Relaxed structures: amorphous SiO2/HfO2 with an oxide layer of 50% Ba and 50% Ho

Each slab has the added oxide between SiO2 below and HfO2 above. Learned potentials melted, quenched and relaxed it. DFT then relaxed only its middle, for up to 12 steps.

A slab (Ba4Hf24Ho4O106Si24), relaxed in r2SCAN:
162
Lattice="10.5 0 0 0 10.5 0 0 0 29" pbc="T T F"
O 4.016 4.548 5.116
O 1.372 5.433 5.235
O 9.2 5.596 5.187
O 5.059 8.904 5.196
O 6.581 5.103 5.322
O 3.246 7.139 5.295
O 7.426 7.683 5.361
O 7.062 10.428 5.434
O 5.934 2.507 5.479
O 8.515 2.015 5.582
O 2.529 9.743 5.574
Si 2.9 5.617 5.703
O 0.161 3.307 5.755
Si 5.436 4.038 5.787
Si 7.759 6.128 5.77
O 0.315 0.647 5.885
Si 0.003 4.905 5.909
Si 3.629 8.592 5.867
Si 6.535 8.962 5.862
Si 7.073 1.446 6.013
Si 9.963 1.967 6.285
Si 1.467 10.311 6.658
O 2.956 5.472 7.328
O 5.168 4.098 7.402
O 7.894 6.068 7.381
O 0.84 8.974 7.377
O 10.377 5.223 7.507
O 3.792 8.636 7.503
O 6.391 8.9 7.501
O 7.075 1.338 7.631
O 2.117 0.875 7.732
O 9.82 1.981 7.905
O 5.305 6.587 7.862
Si 4.356 5.309 8.126
O 4.625 1.343 8.211
Si 5.158 8.145 8.244
Si 9.157 5.873 8.36
O 9.486 7.464 8.648
Si 10.408 8.797 8.775
Si 3.228 0.905 8.896
Si 6.093 1.442 8.955
O 9.579 10.209 9.11
Si 9.558 1.355 9.355
O 3.339 9.944 9.547
O 4.325 4.981 9.699
O 9.076 4.998 9.669
O 8.356 2.385 9.927
O 5.706 2.696 9.923
O 5.167 8.179 9.867
O 6.533 0.262 9.967
O 0.835 8.406 10.024
O 2.734 1.758 10.198
O 0.217 1.689 10.425
Si 8.39 3.883 10.652
Si 5.326 4.061 10.669
Si 4.075 9.106 10.682
O 6.887 4.68 10.835
Si 1.535 1.288 11.28
O 3.01 8.087 11.294
Si 1.447 8.563 11.535
Ba 1.384 4.729 11.629
Si 6.508 10.351 11.604
O 4.817 10.055 11.742
O 1.384 10.219 11.694
O 7.195 8.905 11.804
O 9.284 3.92 11.953
O 4.595 4.144 12.062
Ho 6.554 6.931 12.112
O 0.817 7.455 12.525
O 6.816 1.03 12.62
O 1.769 2.173 12.578
O 4.932 7.661 13.388
Ba 4.491 2.05 13.465
O 7.03 5.811 13.769
O 2.47 8.988 13.775
Si 3.98 8.723 14.22
Ba 8.385 3.625 14.305
O 1.549 5.007 14.463
O 4.658 10.121 14.61
Ho 1.437 7.239 14.69
Ba 1.079 0.35 15.028
Ho 5.667 6.536 15.224
O 6.792 2.126 15.542
O 0.222 2.936 15.516
O 2.978 2.934 15.504
O 3.653 7.718 15.526
Si 1.607 3.815 15.552
O 0 8.434 15.568
O 6.746 8.236 15.703
Ho 6.356 10.444 15.793
O 5.04 1.415 17.245
O 1.605 4.234 17.176
O 1.628 6.891 17.194
O 8.747 1.521 17.302
O 5.184 4.025 17.301
O 8.579 4.048 17.298
O 1.839 9.441 17.338
O 1.619 1.634 17.419
O 5.229 6.752 17.396
O 8.645 6.818 17.362
O 5.197 9.34 17.439
O 8.527 9.389 17.403
Hf 6.901 2.716 17.505
Hf 10.312 8.053 17.535
Hf 3.477 2.688 17.614
Hf 10.319 2.715 17.697
Hf 3.396 8.023 17.661
Hf 6.974 7.983 17.782
Hf 1.626 5.49 18.849
Hf 1.656 0.181 18.92
Hf 8.663 0.18 18.924
Hf 5.182 5.331 18.893
Hf 8.647 5.389 18.865
Hf 5.107 0.156 18.96
O 6.873 1.262 18.965
O 3.374 6.532 19.067
O 10.419 6.53 19.072
O 3.405 1.303 19.163
O 10.392 1.303 19.198
O 3.367 3.99 19.241
O 6.92 6.481 19.201
O 6.876 3.97 19.314
O 10.423 4.011 19.28
O 10.418 9.27 19.26
O 3.423 9.242 19.363
O 6.896 9.262 19.409
O 1.649 5.135 21.007
O 5.151 5.136 21.006
O 8.65 5.135 21.005
O 1.648 10.387 21.018
O 5.151 10.386 21.016
O 8.648 10.387 21.021
O 1.65 2.606 21.206
O 5.147 2.607 21.206
O 8.648 2.608 21.207
O 1.649 7.861 21.211
O 5.148 7.86 21.21
O 8.649 7.86 21.211
Hf 3.398 3.72 21.49
Hf 6.897 3.722 21.488
Hf 10.399 3.721 21.488
Hf 3.4 8.973 21.501
Hf 6.899 8.974 21.502
Hf 10.399 8.975 21.503
Hf 1.649 1.137 22.601
Hf 5.148 1.135 22.6
Hf 8.647 1.139 22.602
Hf 1.649 6.382 22.593
Hf 5.148 6.383 22.593
Hf 8.648 6.381 22.593
O 3.397 2.281 23.021
O 6.896 2.283 23.019
O 10.399 2.283 23.017
O 3.4 5.086 22.963
O 6.901 5.088 22.963
O 10.398 5.087 22.963
O 3.397 7.527 23.023
O 6.896 7.527 23.021
O 10.399 7.527 23.022
O 3.403 10.339 22.975
O 6.897 10.34 22.977
O 10.4 10.341 22.978

A slab (Ba4Hf24Ho4O106Si24), relaxed in r2SCAN:
162
Lattice="10.5 0 0 0 10.5 0 0 0 30" pbc="T T F"
O 6.726 3.791 5.448
O 4.233 2.712 5.518
O 1.91 1.123 5.907
O 9.252 4.657 5.944
Si 5.255 3.833 6.133
O 4.84 5.424 6.112
O 0.233 6.815 6.261
O 0.331 9.541 6.283
Si 3.357 1.663 6.434
Si 7.985 3.82 6.476
O 4.16 0.255 6.662
O 8.543 8.26 6.736
O 8.288 2.269 6.794
Si 10.364 5.351 6.899
Si 10.164 8.204 6.896
Si 1.011 0.326 7.009
O 1.026 4.237 7.042
O 6.202 9.382 7.135
O 4.175 7.852 7.268
Si 4.406 6.244 7.477
Si 4.647 9.438 7.515
O 10.489 1.35 7.714
O 2.946 2.609 7.715
O 5.408 3.419 7.729
Si 7.622 9.087 7.789
O 7.623 4.59 7.866
O 3.037 5.492 7.868
Si 8.918 1.454 8.032
Si 2.288 4.052 8.043
O 8.337 10.475 8.126
O 1.908 10.267 8.233
O 9.9 5.67 8.431
O 10.433 8.205 8.51
Si 6.268 4.406 8.719
O 5.475 5.844 8.686
O 4.267 9.809 9.056
O 7.386 8.302 9.174
O 8.599 2.178 9.43
Si 10.288 6.881 9.437
O 1.774 3.692 9.586
Si 2.773 10.27 9.631
O 2.863 1.317 10.196
O 6.341 3.916 10.205
O 1.174 6.725 10.239
O 0.309 1.497 10.626
Si 1.681 2.395 10.581
O 9.194 7.326 10.61
Si 8.121 8.61 10.603
Si 9.184 1.248 10.724
O 8.86 10.101 10.673
O 2.631 9.301 10.889
Ho 4.583 8.179 11.451
Ba 5.681 2.104 11.63
O 6.92 8.352 11.615
Si 1.459 6.526 11.832
O 8.504 1.835 12.011
O 1.98 2.817 12.128
O 0.731 5.09 12.101
O 3.039 6.622 12.15
O 0.742 7.613 12.84
O 4.717 9.719 12.979
Si 1.173 3.894 13.111
Ba 7.656 6.166 13.06
O 4.577 4.011 13.356
O 5.222 7.254 13.355
O 7.11 3.465 13.472
Ba 1.949 10.074 13.642
O 10.402 3.135 13.747
Hf 8.627 2.188 14.079
O 9.342 8.681 14.117
O 7.682 0.402 14.179
Si 5.131 8.686 14.203
O 2.027 4.544 14.3
Ho 3.763 5.863 14.341
Si 10.495 7.494 14.346
Si 5.764 3.728 14.383
O 9.711 6.132 14.53
O 10.029 0.598 14.94
Si 8.738 9.962 14.93
O 3.714 8.54 15.015
O 6.397 8.715 15.169
O 5.967 5.109 15.271
O 1.134 7.855 15.422
O 5.701 2.611 15.528
O 8.402 2.943 15.939
Ba 0.178 4.454 16.227
O 8.648 9.677 16.525
O 1.763 10.206 16.543
O 3.371 6.372 16.603
Hf 6.804 3.761 16.869
Hf 2.733 8.483 16.867
Hf 0.016 0.439 17.005
Ho 6.7 8.428 17.284
O 8.049 5.294 17.377
O 4.602 4.194 17.728
O 4.534 9.094 17.702
O 0.558 2.142 17.771
Si 4.13 5.744 17.899
O 5.548 6.541 18.18
O 0.345 6.128 18.313
O 6.475 2.804 18.62
O 10.213 10.019 18.732
O 2.052 8.261 18.808
O 6.773 9.928 18.822
Hf 9.051 5.577 19.028
O 9.232 3.465 19.083
O 3.192 5.881 19.214
O 7.904 7.391 19.288
O 2.576 3.167 19.425
O 3.037 0.138 19.517
Hf 4.483 3.099 19.54
Hf 4.902 9.943 19.563
Hf 0.673 2.895 19.691
Hf 1.457 6.567 19.888
Hf 1.326 9.887 19.995
Hf 6.297 6.432 20.102
Ho 8.49 9.654 20.091
Hf 7.65 2.875 20.238
O 7.745 5.002 20.44
O 5.224 1.373 20.45
O 5.221 4.65 20.535
O 0.293 4.862 20.519
O 5.284 8.195 20.547
O 0.469 1.169 20.593
O 8.338 1.162 20.576
O 0.188 8.181 20.601
O 1.44 2.978 22.183
O 6.69 2.981 22.183
O 1.437 6.469 22.185
O 6.689 6.471 22.185
O 1.436 9.97 22.181
O 6.685 9.974 22.179
O 4.162 2.971 22.383
O 9.411 2.972 22.377
O 4.16 6.469 22.384
O 9.41 6.471 22.381
O 4.157 9.967 22.377
O 9.409 9.973 22.371
Hf 0.023 1.222 22.663
Hf 5.271 1.219 22.665
Hf 0.026 4.722 22.667
Hf 5.276 4.721 22.671
Hf 0.022 8.221 22.664
Hf 5.271 8.219 22.667
Hf 2.687 2.968 23.77
Hf 7.938 2.97 23.767
Hf 2.686 6.466 23.772
Hf 7.938 6.471 23.77
Hf 2.685 9.965 23.768
Hf 7.937 9.971 23.763
O 1.389 1.223 24.137
O 6.641 1.225 24.136
O 1.393 4.721 24.145
O 6.644 4.724 24.146
O 1.389 8.218 24.14
O 6.641 8.226 24.138
O 3.83 1.213 24.19
O 9.082 1.219 24.188
O 3.835 4.717 24.197
O 9.085 4.72 24.191
O 3.831 8.219 24.195
O 9.082 8.225 24.189

A slab (Ba4Hf24Ho4O106Si24), relaxed in r2SCAN:
162
Lattice="10.5 0 0 0 10.5 0 0 0 30" pbc="T T F"
O 2.177 1.953 5.195
O 4.917 3.121 5.457
O 10.025 1.533 5.613
O 7.594 2.522 5.709
O 1.139 9.95 5.715
O 7.888 10.375 5.842
Si 1.027 1.058 5.973
Si 3.613 2.255 5.968
O 4.228 0.771 6.142
O 7.317 7.693 6.239
Si 8.544 1.323 6.258
Si 6.32 3.353 6.294
O 6.665 4.953 6.301
O 0.892 7.412 6.454
O 9.104 5.886 6.575
O 3.289 8.769 6.593
O 0.946 4.78 6.796
Si 1.653 8.799 6.762
Si 7.343 9.203 6.842
Si 7.544 6.204 6.882
Si 0.102 6.146 7.103
Si 4.272 9.977 7.112
O 5.803 9.532 7.234
O 3.107 3.1 7.268
O 1.308 1.248 7.579
O 6.145 2.661 7.772
Si 2.081 4.221 7.803
O 8.712 1.345 7.902
O 8.376 9.32 8.122
O 3.034 5.487 8.159
O 1.35 9.315 8.304
O 3.615 0.023 8.497
O 7.179 6.339 8.461
Si 2.012 0.276 8.69
O 10.498 6.438 8.683
Si 8.544 0.18 9.026
O 1.392 3.782 9.241
Si 6.232 2.092 9.31
Si 3.595 6.154 9.52
O 7.057 0.688 9.557
O 3.319 7.683 9.712
O 5.164 5.77 9.776
Si 6.386 6.827 9.766
O 4.769 1.949 9.925
O 6.053 8.353 9.865
O 8.808 4.906 10.056
Si 9.884 6.091 10.115
O 1.812 0.768 10.189
O 9.545 0.049 10.261
O 6.944 3.207 10.268
O 3.009 5.178 10.7
O 9.224 7.455 10.699
Si 1.579 4.361 10.767
O 9.507 2.564 10.929
Ho 4.344 9.074 10.936
Si 8.308 3.684 11.012
O 0.522 5.537 11.14
Ho 4.163 3.244 11.438
O 6.97 6.555 11.444
Si 9.557 1.075 11.546
Si 1.858 0.279 11.751
O 1.984 3.343 11.918
O 2.23 9.243 11.902
Si 8.33 7.499 12.046
O 3.246 1.006 12.314
O 0.422 0.742 12.369
O 7.657 8.897 12.4
O 8.228 0.897 12.451
O 8.011 4.037 12.517
O 4.698 7.593 12.496
O 5.021 4.909 12.661
Si 5.694 6.377 12.688
O 5.626 10.42 12.697
Si 7.257 10.284 13.156
O 5.038 2.386 13.282
O 9.217 6.98 13.264
Si 4.48 0.883 13.422
Ba 1.582 7.641 13.884
O 6.654 6.253 13.973
Ho 6.541 3.878 14.077
O 7.344 10.398 14.721
O 3.969 0.368 14.839
Ba 3.034 4.138 14.84
Hf 8.535 6.191 15.069
O 1.338 9.545 15.246
O 8.155 4.341 15.441
O 5.316 3.297 15.8
O 10.46 6.162 15.825
O 1.707 2.266 15.889
O 3.65 6.561 15.925
Hf 2.337 0.291 16.209
Ba 5.676 8.988 16.196
O 7.483 7.021 16.433
Ba 8.766 1.919 16.64
O 2.205 4.693 17.484
O 3.447 9.918 17.646
O 6.445 0.809 17.699
Hf 5.472 2.811 17.693
Hf 0.281 5.697 17.682
O 0.781 0.758 17.75
Hf 1.587 2.792 17.824
Hf 3.603 6.222 17.794
O 3.52 1.997 17.881
O 10.336 3.772 17.908
Ho 6.986 5.609 18.048
O 7.277 3.495 18.072
O 4.883 4.711 18.198
O 1.717 7.09 18.333
O 5.335 7.313 18.305
O 9.06 6.421 18.479
Hf 3.586 0.554 19.36
O 8.86 0.968 19.357
Hf 0.254 0.357 19.646
Hf 6.916 0.421 19.574
O 5.349 1.923 19.808
O 1.739 1.984 19.803
O 7.397 8.893 19.837
O 10.301 8.892 19.94
O 2.121 9.778 20.042
O 5.066 9.791 19.966
Hf 8.874 7.502 20.113
Hf 1.695 7.815 20.191
Hf 5.498 7.859 20.176
O 3.579 6.818 20.332
O 7.042 6.328 20.37
O 0.176 6.341 20.486
O 3.584 3.792 21.296
O 0.064 3.68 21.373
O 7.11 3.697 21.366
O 0.011 1.153 21.567
O 3.559 1.224 21.578
O 7.159 1.169 21.561
Hf 5.308 2.711 21.729
Hf 1.867 2.729 21.769
Hf 8.831 2.741 21.859
O 1.823 7.156 22.176
O 5.325 7.155 22.171
O 8.838 7.152 22.175
Hf 0.095 5.619 22.375
Hf 3.595 5.622 22.373
Hf 7.1 5.62 22.373
O 5.334 9.728 22.841
O 1.844 4.633 22.872
O 5.345 4.636 22.87
O 8.844 4.629 22.88
O 1.828 9.727 22.853
O 8.828 9.723 22.856
Hf 0.074 0.325 23.4
Hf 3.575 0.328 23.39
Hf 7.077 0.327 23.402
O 1.834 1.663 23.555
O 5.332 1.663 23.557
O 8.835 1.659 23.573
Hf 1.831 8.059 23.982
Hf 5.332 8.064 23.977
Hf 8.834 8.055 23.983
O 0.085 6.804 24.12
O 3.584 6.808 24.114
O 7.085 6.81 24.111
O 0.08 9.245 24.702
O 3.587 9.25 24.693
O 7.074 9.248 24.702

A slab (Ba4Hf24Ho4O106Si24), relaxed in r2SCAN:
162
Lattice="10.5 0 0 0 10.5 0 0 0 29" pbc="T T F"
O 7.251 0.693 5.123
O 4.544 0.043 5.207
O 0.292 7.362 5.154
O 9.718 9.804 5.239
O 3.735 7.748 5.348
O 1.915 9.595 5.279
O 5.562 2.706 5.597
O 0.119 4.393 5.572
Si 0.486 8.895 5.723
Si 3.477 9.357 5.729
Si 5.759 1.071 5.76
Si 8.717 0.44 5.855
O 9.642 1.796 5.853
O 4.323 5.068 5.853
Si 0.344 5.976 6.05
Si 3.5 6.407 6.31
Si 5.507 4.121 6.469
O 1.92 6.02 6.528
Si 10.071 3.192 6.566
O 6.832 5.11 6.6
O 9.479 6.137 6.98
O 8.721 3.647 7.331
O 8.28 10.356 7.327
O 5.866 0.78 7.356
O 0.529 8.757 7.358
O 3.595 9.379 7.357
Si 8.234 5.179 7.468
O 4.152 6.838 7.737
O 6.113 8.684 7.743
O 0.654 3.058 7.782
O 5.189 3.599 7.977
Si 6.819 10.139 8.01
Si 4.563 8.34 8.161
O 0.574 0.648 8.354
Si 0.458 9.596 8.73
Si 1.068 2.035 8.937
O 7.974 5.821 8.936
O 2.654 1.931 9.179
Ba 2.119 5.844 9.501
O 9.559 9.376 9.529
O 7.087 10.273 9.587
Si 5.213 3.799 9.653
O 4.309 8.447 9.694
O 1.544 8.873 9.695
O 4.075 4.81 10.052
O 0.362 2.569 10.261
O 6.668 4.194 10.294
O 4.893 2.344 10.385
Si 7.536 5.553 10.51
Si 8.402 9.937 10.536
Si 3.429 1.718 10.596
O 3.601 0.172 11.018
Si 4.05 9.117 11.137
O 0.55 7.045 11.237
O 8.829 0.792 11.265
O 6.636 6.682 11.254
Si 1.321 8.531 11.335
O 8.929 5.421 11.37
O 8.007 8.788 11.599
O 2.892 8.139 11.734
O 2.506 2.433 11.758
Si 0.916 2.886 11.76
O 0.858 4.527 11.834
O 5.455 9.078 11.857
Si 10.338 5.818 12.087
Si 6.689 8.041 12.222
O 0.797 9.692 12.183
O 0.046 2.1 12.835
Si 9.118 1.162 12.852
O 7.93 2.097 13.389
O 10.387 6.228 13.611
Ba 5.236 1.29 13.73
O 9.311 10.382 13.749
O 6.516 7.914 13.793
O 3.803 9.87 14.516
Ba 1.214 10.252 14.715
O 5.89 3.503 14.886
Ho 4.382 8.061 15.28
Ho 7.919 2.853 15.414
O 10.323 4.02 15.426
Hf 0.655 6.027 15.458
Ba 8.006 9.378 15.531
O 2.337 7.169 15.676
O 2.204 4.517 15.81
O 2.067 1.949 15.863
O 6.449 1.121 16.001
Ho 4.492 4.47 15.986
O 9.504 1.44 16.122
Si 1.133 3.267 16.07
O 5.609 6.353 16.101
O 9.876 7.336 16.216
O 4.332 2.845 17.602
O 4.406 8.148 17.583
O 7.753 2.782 17.729
O 0.797 3.014 17.679
O 0.634 5.708 17.758
O 7.637 7.999 17.826
O 0.851 0.329 17.876
O 4.21 0.326 17.861
Hf 6.044 1.46 17.927
O 7.739 5.442 17.862
O 7.842 0.198 17.999
Hf 2.591 1.577 18.032
O 4.287 5.42 18.024
Ho 2.608 6.768 17.981
Hf 9.479 1.526 18.059
Hf 5.991 6.743 18.076
Hf 9.295 6.75 18.066
O 9.728 8.335 19.228
O 2.385 8.407 19.283
Hf 4.268 9.424 19.324
Hf 7.743 4.091 19.392
Hf 0.752 4.298 19.389
Hf 7.703 9.355 19.43
O 6.019 2.945 19.543
O 2.511 3.009 19.484
O 9.562 3.064 19.517
Hf 4.307 4.045 19.462
Hf 0.787 9.63 19.483
O 5.926 8.23 19.625
O 6.007 0.241 19.77
O 6.047 5.501 19.85
O 9.521 5.584 19.842
O 9.542 0.304 19.891
O 2.547 0.375 19.858
O 2.43 5.533 19.863
O 0.766 4.399 21.52
O 4.265 4.397 21.518
O 7.762 4.399 21.521
O 0.767 9.65 21.517
O 4.264 9.646 21.518
O 7.763 9.649 21.515
O 0.766 1.676 21.713
O 4.264 1.673 21.713
O 7.764 1.675 21.712
O 0.764 6.924 21.711
O 4.264 6.921 21.712
O 7.764 6.924 21.712
Hf 2.514 0.559 22.004
Hf 6.014 0.558 22.003
Hf 9.514 0.561 22
Hf 2.513 5.808 22.001
Hf 6.013 5.808 22.003
Hf 9.513 5.81 22.004
Hf 0.766 3.144 23.104
Hf 4.265 3.143 23.102
Hf 7.765 3.144 23.103
Hf 0.765 8.394 23.1
Hf 4.265 8.392 23.102
Hf 7.765 8.394 23.099
O 2.514 1.994 23.53
O 6.015 1.994 23.529
O 9.514 1.996 23.528
O 2.515 4.435 23.474
O 6.012 4.435 23.476
O 9.514 4.438 23.476
O 2.513 7.244 23.526
O 6.014 7.244 23.528
O 9.514 7.247 23.527
O 2.514 9.685 23.476
O 6.015 9.685 23.474
O 9.513 9.687 23.469

A slab (Ba4Hf24Ho4O106Si24), relaxed in r2SCAN:
162
Lattice="10.5 0 0 0 10.5 0 0 0 30" pbc="T T F"
O 6.674 5.241 5.493
O 9.338 4.465 5.633
O 5.724 2.921 5.737
O 8.583 6.984 5.722
O 5.652 0.36 5.866
O 3.814 4.537 5.948
O 0.932 2.723 6.009
O 0.122 8.522 5.964
O 7.84 9.416 5.96
Si 8.158 5.497 6.122
O 5.369 8.294 6.113
O 1.144 0.239 6.207
Si 5.435 4.437 6.191
O 3.397 1.702 6.3
O 3.029 6.829 6.329
Si 9.041 8.372 6.378
Si 5.002 1.686 6.483
Si 6.322 9.556 6.526
Si 0.051 3.935 6.587
Si 1.845 1.586 6.709
O 1.177 5.092 6.809
Si 1.333 9.261 6.811
Si 2.759 5.348 6.91
Si 4.019 7.942 6.944
O 2.973 9.179 6.854
O 8.157 5.403 7.75
O 5.596 4.886 7.754
O 5.412 1.902 8.028
O 9.838 3.473 7.982
O 8.956 8.503 8
O 6.14 9.698 8.144
O 1.737 1.59 8.329
O 4.577 7.365 8.381
O 0.969 8.95 8.368
O 3.217 5.222 8.493
Si 8.679 4.283 8.8
Si 4.744 5.787 8.806
Si 9.995 9.21 9.013
O 9.903 0.354 9.062
O 7.448 3.324 9.258
Si 6.022 2.512 9.361
Si 0.764 1.113 9.552
Si 6.021 10.1 9.751
O 4.739 3.342 9.92
O 9.613 4.671 10.107
O 4.414 10.124 10.096
O 6.47 1.156 10.164
O 1.749 0.09 10.358
O 0.123 2.277 10.428
O 5.14 5.916 10.351
O 9.648 8.666 10.469
O 1.936 4.044 10.594
O 7.007 9.144 10.643
Si 3.42 3.393 10.95
Si 0.314 3.812 10.938
Si 3.223 0.273 11.07
O 3.324 1.853 11.357
Ba 2.416 7.619 11.488
Si 8.422 9.045 11.535
Si 5.288 5.325 11.927
O 3.981 4.337 12.101
O 6.651 4.627 12.212
O 8.643 10.438 12.296
Ba 8.03 2.592 12.429
O 0.457 6.412 12.396
O 3.234 9.926 12.388
O 10.412 3.784 12.474
O 8.59 7.837 12.633
O 4.794 6.583 12.855
O 0.426 8.901 13.138
Si 10.117 7.496 13.245
O 0.788 1.109 13.676
Hf 9.821 0.061 14.082
Ho 0.688 4.936 14.182
O 2.756 5.528 14.292
Si 3.927 6.64 14.273
O 3.326 8.128 14.336
Ho 2.228 10.081 14.355
O 8.483 1.399 14.778
O 10.131 6.867 14.77
O 4.792 6.431 15.625
O 0.303 9.687 15.609
O 3.836 2.833 15.867
O 3.506 0.007 15.973
Si 8.218 2.133 16.237
O 1.075 4.312 16.154
O 6.627 2.473 16.289
O 9.089 3.489 16.33
Ho 3.226 4.687 16.528
O 8.325 8.062 16.548
Ho 4.243 8.546 16.504
Hf 4.88 1.395 16.625
O 6.002 9.991 16.663
Hf 10.354 8.063 16.758
Ba 7.028 5.398 16.853
O 2.105 7.66 16.93
O 8.585 1.056 17.415
Hf 7.656 9.579 17.709
Hf 0.144 4.063 17.896
O 4.731 4.854 18.079
O 9.744 9.339 18.288
O 0.138 6.92 18.433
O 4.464 1.363 18.52
O 1.944 4.963 18.536
O 8.888 4.785 18.57
O 4.128 8.006 18.556
O 0.256 2.247 18.68
Hf 2.288 6.989 18.839
O 6.941 8.482 19.146
O 7.221 0.651 19.462
Hf 9.123 1.286 19.567
Ba 2.152 0.718 19.851
O 6.445 3.368 19.975
Hf 4.81 4.659 20.005
O 1.552 8.471 19.951
O 6.399 6.026 20.051
Hf 10.103 8.208 20.055
Hf 5.551 1.439 20.201
Hf 5.325 8.053 20.163
Hf 8.013 4.804 20.305
O 3.857 6.467 20.582
O 4.543 9.995 20.633
O 4 2.862 20.687
O 8.966 2.929 20.675
O 9.144 6.515 20.732
O 9.542 10.12 20.661
O 0.145 1.217 22.333
O 5.394 1.209 22.328
O 0.139 4.726 22.329
O 5.388 4.712 22.323
O 0.147 8.232 22.34
O 5.395 8.207 22.331
O 2.864 1.216 22.525
O 8.114 1.216 22.529
O 2.858 4.715 22.516
O 8.111 4.721 22.523
O 2.865 8.218 22.528
O 8.117 8.22 22.535
Hf 3.975 2.966 22.805
Hf 9.224 2.971 22.809
Hf 3.978 6.465 22.806
Hf 9.229 6.47 22.819
Hf 3.98 9.966 22.811
Hf 9.233 9.97 22.823
Hf 1.391 1.219 23.918
Hf 6.64 1.214 23.916
Hf 1.39 4.719 23.913
Hf 6.636 4.715 23.911
Hf 1.396 8.22 23.923
Hf 6.642 8.213 23.919
O 0.09 2.978 24.284
O 2.534 2.97 24.335
O 5.339 2.965 24.282
O 7.781 2.967 24.334
O 0.098 6.474 24.293
O 2.54 6.465 24.334
O 5.343 6.458 24.285
O 7.786 6.463 24.344
O 0.096 9.978 24.304
O 2.54 9.971 24.34
O 5.345 9.962 24.289
O 7.786 9.967 24.346

A slab (Ba4Hf24Ho4O106Si24), relaxed in r2SCAN:
162
Lattice="10.5 0 0 0 10.5 0 0 0 29" pbc="T T F"
O 9.456 5.36 5.034
O 4.896 7.964 5.03
O 6.75 5.894 5.056
O 4.37 0.25 5.33
O 0.571 7.324 5.33
O 1.628 4.806 5.416
O 2.514 9.02 5.432
O 4.18 5.397 5.488
Si 5.356 6.507 5.649
O 6.089 2.103 5.797
O 3.513 2.834 5.775
Si 0.357 5.767 5.769
Si 4.083 9.208 5.754
O 0.042 10.028 5.784
Si 8.049 5.33 5.861
Si 1.043 8.726 5.991
Si 4.574 1.642 6.148
Si 3.06 4.377 6.089
O 7.927 3.803 6.369
O 8.487 1.21 6.566
Si 7.349 2.369 6.778
Si 9.803 0.37 6.988
O 8.207 6.273 7.181
O 5.62 6.753 7.232
O 4.476 9.098 7.335
O 0.142 5.611 7.39
O 1.114 8.47 7.583
O 0.369 1.413 7.693
O 2.906 4.525 7.712
O 4.504 1.344 7.753
O 9.441 9.755 8.117
Si 4.758 7.742 8.169
O 6.78 2.412 8.314
Si 9.351 6.058 8.295
O 3.315 7.041 8.335
Si 0.017 8.71 8.741
Si 5.565 1.511 8.925
Si 3.16 5.576 8.954
O 9.624 7.41 9.076
Si 0.175 1.966 9.239
O 9.1 2.348 9.429
O 9.017 4.971 9.434
O 6.162 0.13 9.528
O 5.449 7.88 9.614
O 1.009 3.261 9.668
O 4.445 5.494 9.982
O 1.9 5.562 9.963
O 0.758 8.934 10.134
O 4.911 2.284 10.186
Si 8.521 3.665 10.208
O 0.525 0.912 10.424
O 6.948 3.8 10.459
Si 1.606 4.236 10.825
Si 5.03 6.811 10.82
Si 1.234 10.11 11.137
Si 6.608 10.379 11.072
O 2.855 10.1 11.175
Si 5.979 2.822 11.28
O 8.008 9.712 11.36
O 2.878 3.55 11.502
O 3.818 7.643 11.638
O 8.99 3.425 11.742
O 6.811 1.445 11.759
O 6.189 6.488 11.817
O 0.653 4.719 12.047
O 5.385 9.779 11.977
Si 3.848 9.217 12.146
Ho 9.182 0.725 12.496
O 5.332 3.532 12.556
O 0.553 10.039 12.599
Si 3.696 3.365 12.905
Si 10.093 3.814 12.905
O 0.081 2.347 13.327
Ba 7.941 6.966 13.323
O 3.586 1.862 13.441
O 3.431 9.309 13.688
O 3.41 4.548 13.964
O 9.437 4.726 14.045
O 8.401 10.425 14.227
Ba 2.169 7.059 14.269
Ba 5.556 0.522 14.614
Ba 1.753 0.982 14.807
Ho 4.837 4.67 15.644
O 6.964 5.314 15.695
O 7.253 8.04 15.697
Ho 8.682 3.835 15.932
O 10.422 7.83 15.93
O 7.191 2.196 15.953
O 3.898 6.656 15.968
Ho 8.903 9.33 15.964
O 10.31 2.392 16.22
O 4.186 2.627 16.272
Hf 7.102 6.783 17.18
O 9.072 5.609 17.485
O 5.374 0.343 17.584
O 8.982 0.327 17.647
O 2.05 8.344 17.569
O 1.94 0.617 17.7
O 5.301 5.498 17.687
Hf 7.137 1.554 17.774
O 1.932 3.08 17.805
O 1.855 5.835 17.762
Hf 0.267 7.165 17.794
Hf 3.675 7.059 17.915
Hf 0.234 1.948 18.047
Hf 3.685 1.967 18.036
O 5.689 8.004 18.148
O 8.572 8.129 18.092
O 8.545 2.98 18.244
O 5.816 2.747 18.636
Hf 1.978 9.688 19.166
Hf 5.299 9.677 19.237
Hf 1.895 4.481 19.267
Hf 9.035 4.635 19.303
O 0.27 8.545 19.322
Hf 9.062 9.672 19.322
Hf 5.31 4.501 19.383
O 0.166 3.374 19.526
O 3.627 8.547 19.467
O 3.605 3.356 19.554
O 7.18 0.174 19.656
O 0.134 0.532 19.733
O 3.713 0.541 19.714
O 7.183 5.509 19.705
O 3.663 5.849 19.73
O 0.122 5.892 19.726
O 1.914 4.608 21.413
O 5.421 4.608 21.415
O 8.915 4.605 21.416
O 1.914 9.857 21.412
O 5.424 9.857 21.414
O 8.915 9.856 21.417
O 1.913 1.881 21.605
O 5.416 1.882 21.607
O 8.913 1.88 21.613
O 1.916 7.132 21.604
O 5.418 7.132 21.608
O 8.916 7.131 21.61
Hf 0.163 0.766 21.899
Hf 3.666 0.768 21.896
Hf 7.165 0.765 21.901
Hf 0.165 6.017 21.898
Hf 3.666 6.018 21.896
Hf 7.167 6.015 21.9
Hf 1.915 3.352 22.994
Hf 5.416 3.352 22.997
Hf 8.914 3.351 23
Hf 1.917 8.602 22.995
Hf 5.419 8.602 22.997
Hf 8.918 8.601 22.999
O 0.166 2.203 23.424
O 3.663 2.204 23.42
O 7.162 2.201 23.427
O 0.164 4.644 23.37
O 3.664 4.644 23.366
O 7.165 4.642 23.373
O 0.169 7.453 23.422
O 3.666 7.454 23.422
O 7.167 7.451 23.426
O 0.166 9.894 23.372
O 3.667 9.894 23.365
O 7.166 9.892 23.375
